Relaxed point defects in MgHg3Se4 (P-43m)

Each is one defect in a periodic cell, named by the atoms that it adds and removes. Nearby atoms may have rearranged, and its site needn't be the most stable one. Unless it was free, the lattice is the bulk crystal's, which may come from another functional.

Tc in place of one Hg atom (Hg17Mg6Se24Tc, charge +3, atomic moments summing to 1.7 μB), relaxed in r2SCAN+rVV10:
48
Lattice="-6.0891 -6.0891 6.0891 -6.0891 6.0891 6.0891 -6.0891 0 -12.1782" pbc="T T T"
Se -7.488 1.71 -7.779
Hg -8.985 -2.911 -6.228
Mg -6.052 0.1 -6.168
Mg -12.223 -5.982 -6.006
Mg -12.17 -0.082 -6.041
Hg -9.28 3.185 -5.956
Se -7.473 -1.46 -4.666
Se -10.689 1.422 -4.608
Se -4.659 1.518 -4.569
Se -13.621 4.599 -4.59
Se -10.791 -4.372 -4.389
Se -13.579 -1.69 -4.403
Hg -8.975 0.051 -3.157
Hg -12.172 2.992 -3.054
Tc -12.186 -3.022 -3.04
Hg -3.041 0.017 -3.042
Hg -6.115 3.043 -2.938
Se -10.789 -1.687 -1.68
Se -4.594 -1.459 -1.488
Se -13.662 1.429 -1.49
Se -10.74 4.597 -1.499
Se -7.634 1.474 -1.439
Mg -12.196 -0.077 -0.043
Mg -6.09 0.006 -0.002
Hg -9.166 3.081 0.045
Hg -9.005 -3.228 0.144
Se -10.686 1.401 1.413
Se -13.657 -1.491 1.502
Se -7.593 -1.466 1.463
Se -4.676 1.532 1.541
Se -7.591 4.624 1.489
Hg -6.054 -3.045 2.931
Hg -3.152 -0.112 2.882
Hg -9.131 0.006 3.046
Hg -12.025 3.047 2.975
Hg -6.235 3.044 3.107
Hg -15.118 -0.104 3.214
Se -13.59 1.539 4.548
Se -7.52 -4.563 4.568
Se -10.683 -1.458 4.628
Se -4.615 -1.494 4.595
Se -7.577 1.402 4.677
Se -4.716 4.633 4.668
Hg -9.276 -3.229 5.934
Hg -9.1 3.087 6.033
Mg -12.188 0.008 6.099
Se -10.63 1.474 7.523
Hg -9.297 0.054 9.251

Tc in place of one Hg atom (Hg17Mg6Se24Tc, charge +1), relaxed in r2SCAN+rVV10:
48
Lattice="-6.0891 -6.0891 6.0891 -6.0891 6.0891 6.0891 -6.0891 0 -12.1782" pbc="T T T"
Se -7.453 1.643 -7.708
Se -10.668 -1.47 -7.584
Se -10.72 4.634 -7.511
Hg -9.106 -3.02 -6.098
Mg -6.051 0.055 -6.121
Hg -9.142 3.067 -6.063
Mg -12.201 -6.034 -6.031
Mg -12.134 -0.05 -6.037
Se -7.526 -1.461 -4.642
Se -10.67 1.469 -4.592
Se -4.615 1.508 -4.575
Se -13.647 4.595 -4.601
Se -13.527 -1.655 -4.454
Se -10.806 -4.436 -4.449
Hg -9.108 -0.045 -3.057
Tc -12.172 -3.043 -3.031
Hg -15.219 -0.058 -3.024
Hg -3.038 -0.002 -3.037
Hg -12.171 3.044 -3.025
Hg -6.097 3.049 -2.983
Se -10.813 -1.65 -1.618
Se -4.601 -1.491 -1.489
Se -7.604 1.449 -1.473
Se -13.671 1.464 -1.471
Se -10.689 4.602 -1.467
Hg -9.105 -3.104 0.002
Mg -12.203 -0.052 -0.025
Mg -6.086 -0.012 0.002
Hg -9.123 3.039 0.033
Se -10.686 1.416 1.447
Se -13.672 -1.471 1.52
Se -7.585 -1.5 1.464
Se -4.63 1.488 1.515
Se -7.561 4.593 1.512
Hg -6.047 -3.05 2.997
Hg -3.023 0.004 3.02
Hg -12.132 3.024 3.002
Hg -15.237 0.017 3.072
Hg -9.12 -0.014 3.052
Hg -6.112 3.031 3.11
Se -7.539 -4.587 4.589
Se -10.66 -1.491 4.649
Se -13.614 1.48 4.592
Se -7.555 1.414 4.662
Hg -9.135 -3.107 6.091
Mg -12.166 -0.013 6.116
Hg -9.123 3.041 6.062
Se -10.633 1.446 7.577

Tc in place of one Hg atom (Hg17Mg6Se24Tc, charge -1, atomic moments summing to 3.3 μB), relaxed in r2SCAN+rVV10:
48
Lattice="-6.0891 -6.0891 6.0891 -6.0891 6.0891 6.0891 -6.0891 0 -12.1782" pbc="T T T"
Hg -9.099 0.004 -9.026
Se -7.452 1.543 -7.626
Se -10.703 -1.492 -7.534
Hg -9.147 -3.133 -6.07
Mg -12.181 0.006 -6.067
Mg -6.086 -0.006 -6.082
Hg -9.119 2.959 -6.111
Se -10.821 -4.54 -4.552
Se -13.56 -1.553 -4.551
Se -7.597 -1.474 -4.623
Se -10.684 1.465 -4.582
Se -4.597 1.488 -4.614
Hg -6.11 -3.037 -3.066
Tc -12.18 -3.035 -3.047
Hg -9.145 -0.046 -2.956
Hg -3.044 0.005 -3.045
Hg -12.179 3.044 -3.041
Se -16.764 -1.473 -1.461
Se -10.802 -1.549 -1.538
Se -4.621 -1.476 -1.487
Se -13.676 1.462 -1.507
Se -7.547 1.498 -1.483
Se -10.689 4.62 -1.487
Hg -9.144 -3.021 -0.05
Mg -12.181 0.006 -0.016
Mg -6.077 0.022 0.014
Mg -0.01 -0.007 -0.001
Hg -9.13 3.054 -0.015
Se -13.656 -1.495 1.449
Se -7.586 -1.468 1.463
Se -1.494 -1.475 1.49
Se -10.693 1.483 1.473
Se -4.587 1.469 1.517
Se -7.561 4.606 1.489
Hg -15.263 0.009 2.932
Hg -12.162 -3.017 3.032
Hg -9.137 0.002 3.046
Hg -6.103 -3.014 3.055
Hg -6.063 3.052 3.066
Se -7.581 -4.601 4.613
Se -10.69 -1.467 4.629
Se -13.68 1.47 4.571
Se -7.574 1.481 4.616
Hg -9.125 -3.021 6.131
Mg -12.199 0.022 6.082
Hg -9.141 3.054 6.095
Se -10.723 1.502 7.57
Hg -9.127 -0.049 9.039

Tc in place of one Hg atom (Hg17Mg6Se24Tc, charge -3, atomic moments summing to 1.6 μB), relaxed in r2SCAN+rVV10:
48
Lattice="-6.0891 -6.0891 6.0891 -6.0891 6.0891 6.0891 -6.0891 0 -12.1782" pbc="T T T"
Mg -6.118 0.002 -12.138
Hg -9.176 0.003 -8.933
Se -7.357 1.557 -7.743
Se -10.702 -1.525 -7.416
Hg -9.141 2.787 -6.226
Mg -6.056 0.007 -6.119
Hg -9.106 -3.251 -5.968
Mg -12.186 -0.003 -6.004
Se -4.565 1.474 -4.65
Se -7.565 -1.443 -4.649
Se -10.874 -4.525 -4.463
Se -13.52 -1.595 -4.471
Se -10.682 1.436 -4.535
Tc -12.18 -3.039 -3.076
Hg -6.112 -3.029 -3.082
Hg -3.043 0.011 -3.041
Hg -12.178 3.054 -3.043
Hg -9.097 -0.065 -2.893
Se -10.869 -1.605 -1.65
Se -4.625 -1.474 -1.473
Se -13.678 1.438 -1.546
Se -7.492 1.537 -1.478
Se -10.656 4.649 -1.519
Se -16.784 -1.46 -1.417
Hg -9.156 -2.924 -0.1
Mg -12.178 -0.014 -0.082
Mg -6.067 0.041 0.034
Hg -9.142 3.055 -0.039
Se -13.66 -1.546 1.319
Se -10.707 1.469 1.435
Se -7.564 -1.438 1.487
Se -1.526 -1.44 1.527
Se -4.595 1.48 1.544
Se -7.56 4.608 1.479
Hg -15.174 -0.009 2.845
Hg -12.146 -2.984 2.956
Hg -9.137 0.02 3.047
Hg -6.118 -2.987 3.13
Hg -6.065 3.071 3.096
Se -10.719 -1.434 4.61
Se -13.685 1.483 4.552
Se -7.607 -4.619 4.657
Se -7.568 1.473 4.654
Mg -12.216 0.046 6.065
Hg -9.13 3.061 6.128
Hg -9.136 -2.945 6.175
Se -10.776 1.536 7.568
Hg -9.183 -0.068 9.001

Tc in place of one Hg atom (Hg17Mg6Se24Tc, charge +5), loosely relaxed in r2SCAN+rVV10:
48
Lattice="-6.0891 -6.0891 6.0891 -6.0891 6.0891 6.0891 -6.0891 0 -12.1782" pbc="T T T"
Se -7.447 1.786 -7.787
Hg -8.846 -2.753 -6.356
Mg -6.009 0.047 -6.126
Hg -9.404 3.336 -5.874
Se -7.409 -1.507 -4.62
Se -10.674 1.379 -4.647
Se -4.659 1.513 -4.561
Se -13.592 4.606 -4.497
Se -10.899 -4.308 -4.348
Se -13.572 -1.693 -4.306
Hg -8.845 0.15 -3.25
Hg -12.147 2.869 -3.067
Tc -12.207 -3.008 -3.027
Hg -3.018 0.012 -3.016
Hg -6.112 2.952 -2.873
Se -10.821 -1.71 -1.734
Se -10.782 4.62 -1.597
Se -4.583 -1.44 -1.468
Se -13.673 1.396 -1.489
Se -7.689 1.485 -1.385
Mg -12.217 -0.075 -0.004
Mg -6.094 0.028 -0.004
Mg -0.128 0.045 0.028
Hg -9.249 3.171 0.015
Hg -8.964 -3.257 0.231
Se -10.652 1.395 1.384
Se -13.611 -1.573 1.505
Se -7.59 -1.436 1.464
Se -4.667 1.565 1.541
Se -7.618 4.64 1.467
Hg -6.075 -3.086 2.826
Hg -3.307 -0.222 2.808
Hg -9.155 -0.027 3.049
Hg -11.896 2.989 3.016
Hg -6.375 2.959 3.04
Hg -14.94 -0.223 3.312
Se -13.602 1.59 4.544
Se -7.517 -4.518 4.567
Se -4.678 -1.571 4.591
Se -10.738 -1.442 4.607
Se -4.816 4.579 4.617
Se -7.643 1.399 4.694
Hg -9.363 -3.252 5.831
Mg -6.088 -0.073 6.084
Mg -12.209 0.033 6.094
Hg -9.05 3.168 6.072
Se -10.605 1.483 7.472
Hg -9.468 0.166 9.369

Tc in place of one Hg atom (Hg17Mg6Se24Tc, charge -2, atomic moments summing to 2.6 μB), loosely relaxed in r2SCAN+rVV10:
48
Lattice="-6.0891 -6.0891 6.0891 -6.0891 6.0891 6.0891 -6.0891 0 -12.1782" pbc="T T T"
Hg -9.132 -0.018 -9
Se -7.428 1.534 -7.657
Se -10.693 -1.505 -7.469
Se -10.679 4.609 -7.534
Hg -9.116 2.906 -6.15
Mg -12.164 0.026 -6.05
Mg -6.084 -0.011 -6.1
Mg -12.188 6.076 -6.073
Hg -9.144 -3.187 -6.02
Se -4.577 1.464 -4.657
Se -7.588 -1.479 -4.637
Se -10.664 1.466 -4.564
Se -10.849 -4.551 -4.52
Se -13.552 -1.531 -4.548
Hg -6.117 -3.05 -3.067
Tc -12.189 -2.997 -3.058
Hg -3.045 0.014 -3.043
Hg -12.174 3.063 -3.039
Hg -9.108 -0.062 -2.926
Se -10.826 -1.538 -1.555
Se -4.633 -1.478 -1.492
Se -13.694 1.467 -1.522
Se -7.521 1.506 -1.487
Se -10.672 4.635 -1.494
Hg -9.134 -2.97 -0.06
Mg -12.195 0.02 -0.038
Mg -6.067 0.027 0.021
Hg -9.125 3.053 -0.017
Se -13.662 -1.511 1.387
Se -7.568 -1.454 1.478
Se -1.506 -1.464 1.498
Se -10.707 1.485 1.459
Se -4.574 1.47 1.52
Se -7.551 4.604 1.494
Hg -15.223 -0.007 2.905
Hg -12.139 -3.021 2.985
Hg -9.135 0.009 3.046
Hg -6.124 -3.012 3.101
Hg -6.058 3.043 3.069
Se -10.707 -1.456 4.614
Se -13.693 1.471 4.571
Se -7.562 1.487 4.628
Se -7.596 -4.624 4.655
Hg -9.139 -2.98 6.133
Mg -12.208 0.026 6.075
Hg -9.15 3.053 6.099
Se -10.752 1.51 7.575
Hg -9.164 -0.058 9.019

Tc in place of one Hg atom (Hg17Mg6Se24Tc, atomic moments summing to 2.5 μB), relaxed in r2SCAN+rVV10:
48
Lattice="-6.0891 -6.0891 6.0891 -6.0891 6.0891 6.0891 -6.0891 0 -12.1782" pbc="T T T"
Se -7.553 -1.435 -10.658
Hg -9.055 0.114 -9.059
Se -10.623 -1.457 -7.57
Se -7.505 1.732 -7.603
Se -10.723 4.636 -7.496
Hg -9.002 -3.075 -6.192
Mg -6.068 0.091 -6.123
Mg -12.179 -6.002 -6.032
Mg -12.17 -0.105 -6.035
Hg -9.25 3.012 -5.97
Se -7.525 -1.454 -4.663
Se -10.739 -4.366 -4.556
Se -13.62 -1.742 -4.574
Se -4.602 1.494 -4.56
Se -10.715 1.377 -4.525
Tc -12.167 -3.025 -3.037
Hg -9.143 -0.177 -2.966
Hg -3.031 -0.034 -3.036
Hg -12.167 3.051 -3.03
Hg -6.135 3.062 -3.033
Se -10.727 -1.736 -1.491
Se -4.6 -1.502 -1.471
Se -13.626 1.378 -1.542
Se -7.606 1.449 -1.502
Se -10.694 4.66 -1.498
Mg -12.172 -0.1 -0.027
Mg -6.085 0.01 -0.008
Hg -9.134 3.065 -0.029
Hg -9.001 -3.126 0.106
Se -10.687 1.439 1.422
Se -13.712 -1.467 1.5
Se -7.538 -1.455 1.517
Se -4.636 1.478 1.523
Se -7.557 4.579 1.494
Hg -15.273 0.111 2.984
Hg -12.139 3.041 2.987
Hg -6.017 -3.024 3.05
Hg -9.125 0.036 3.054
Hg -6.101 3.037 3.124
Se -7.55 -4.595 4.579
Se -10.715 -1.452 4.594
Se -13.609 1.48 4.584
Se -7.558 1.434 4.688
Hg -9.247 -3.13 5.991
Mg -12.168 0.012 6.122
Hg -9.11 3.065 6.129
Se -10.643 1.455 7.606
Hg -9.106 -0.172 9.066

Tc in place of one Hg atom (Hg17Mg6Se24Tc, charge +2, atomic moments summing to 2.5 μB), loosely relaxed in r2SCAN+rVV10:
48
Lattice="-6.0891 -6.0891 6.0891 -6.0891 6.0891 6.0891 -6.0891 0 -12.1782" pbc="T T T"
Se -10.635 -1.442 -7.621
Se -7.524 1.739 -7.603
Hg -8.991 -2.979 -6.255
Mg -12.146 -0.072 -6.077
Mg -6.086 0.091 -6.097
Hg -9.277 3.114 -5.93
Se -10.75 -4.362 -4.586
Se -7.539 -1.468 -4.648
Se -10.72 1.409 -4.56
Se -13.612 4.637 -4.61
Se -13.518 -1.728 -4.507
Se -4.66 1.527 -4.541
Hg -9.122 -0.085 -3.054
Tc -12.173 -3.099 -3.042
Hg -3.045 0.002 -3.044
Hg -12.175 3.04 -3.043
Hg -6.163 3.071 -2.961
Se -10.852 -1.711 -1.565
Se -4.598 -1.469 -1.479
Se -13.637 1.41 -1.53
Se -7.649 1.439 -1.476
Se -10.747 4.642 -1.476
Mg -12.22 -0.064 0.005
Mg -6.09 0.013 -0.002
Hg -9.146 3.076 -0.001
Hg -9.012 -3.214 0.14
Se -10.687 1.432 1.421
Se -7.581 -1.465 1.473
Se -13.725 -1.446 1.541
Se -4.654 1.52 1.535
Se -7.587 4.615 1.482
Hg -6.007 -3.018 2.959
Hg -9.131 0.02 3.046
Hg -3.006 0.028 2.966
Hg -12.079 3.061 2.976
Hg -15.269 0.036 3.117
Hg -6.186 3.057 3.109
Se -7.519 -4.56 4.539
Se -13.616 1.523 4.55
Se -10.692 -1.457 4.62
Se -4.647 4.621 4.645
Se -7.575 1.427 4.673
Hg -9.263 -3.217 5.938
Mg -6.101 -6.003 6.096
Mg -12.189 0.016 6.096
Hg -9.119 3.078 6.08
Se -10.619 1.441 7.56
Hg -9.149 -0.083 9.142

Tc in place of one Hg atom (Hg17Mg6Se24Tc, charge +4, atomic moments summing to 0.8 μB), relaxed in r2SCAN+rVV10:
48
Lattice="-6.0891 -6.0891 6.0891 -6.0891 6.0891 6.0891 -6.0891 0 -12.1782" pbc="T T T"
Se -7.474 1.747 -7.786
Hg -8.883 -2.795 -6.31
Mg -6.034 0.107 -6.19
Mg -12.272 -5.971 -5.984
Mg -12.195 -0.104 -6.044
Hg -9.373 3.299 -5.915
Se -7.4 -1.475 -4.659
Se -10.674 1.386 -4.642
Se -4.655 1.505 -4.57
Se -13.607 4.606 -4.517
Se -10.848 -4.335 -4.365
Se -13.584 -1.685 -4.353
Hg -8.877 0.108 -3.228
Hg -12.161 2.886 -3.071
Tc -12.203 -3.014 -3.035
Hg -3.027 0.003 -3.021
Hg -6.114 2.965 -2.901
Se -10.815 -1.69 -1.715
Se -10.774 4.61 -1.579
Se -4.596 -1.453 -1.474
Se -13.68 1.398 -1.489
Se -7.68 1.483 -1.399
Mg -12.201 -0.091 -0.039
Mg -6.099 0.018 -0.005
Hg -9.237 3.155 0.027
Hg -8.993 -3.234 0.197
Se -10.674 1.393 1.386
Se -13.62 -1.552 1.495
Se -7.591 -1.449 1.469
Se -4.677 1.55 1.533
Se -7.605 4.631 1.474
Hg -3.27 -0.188 2.841
Hg -6.073 -3.088 2.866
Hg -9.149 -0.004 3.049
Hg -11.949 3.001 3
Hg -6.327 2.98 3.064
Hg -14.994 -0.189 3.271
Se -7.527 -4.541 4.574
Se -4.669 -1.552 4.602
Se -10.728 -1.448 4.607
Se -13.6 1.569 4.551
Se -7.611 1.391 4.699
Se -4.827 4.616 4.662
Hg -9.326 -3.227 5.872
Mg -12.201 0.025 6.098
Hg -9.053 3.152 6.053
Se -10.609 1.484 7.485
Hg -9.437 0.117 9.341
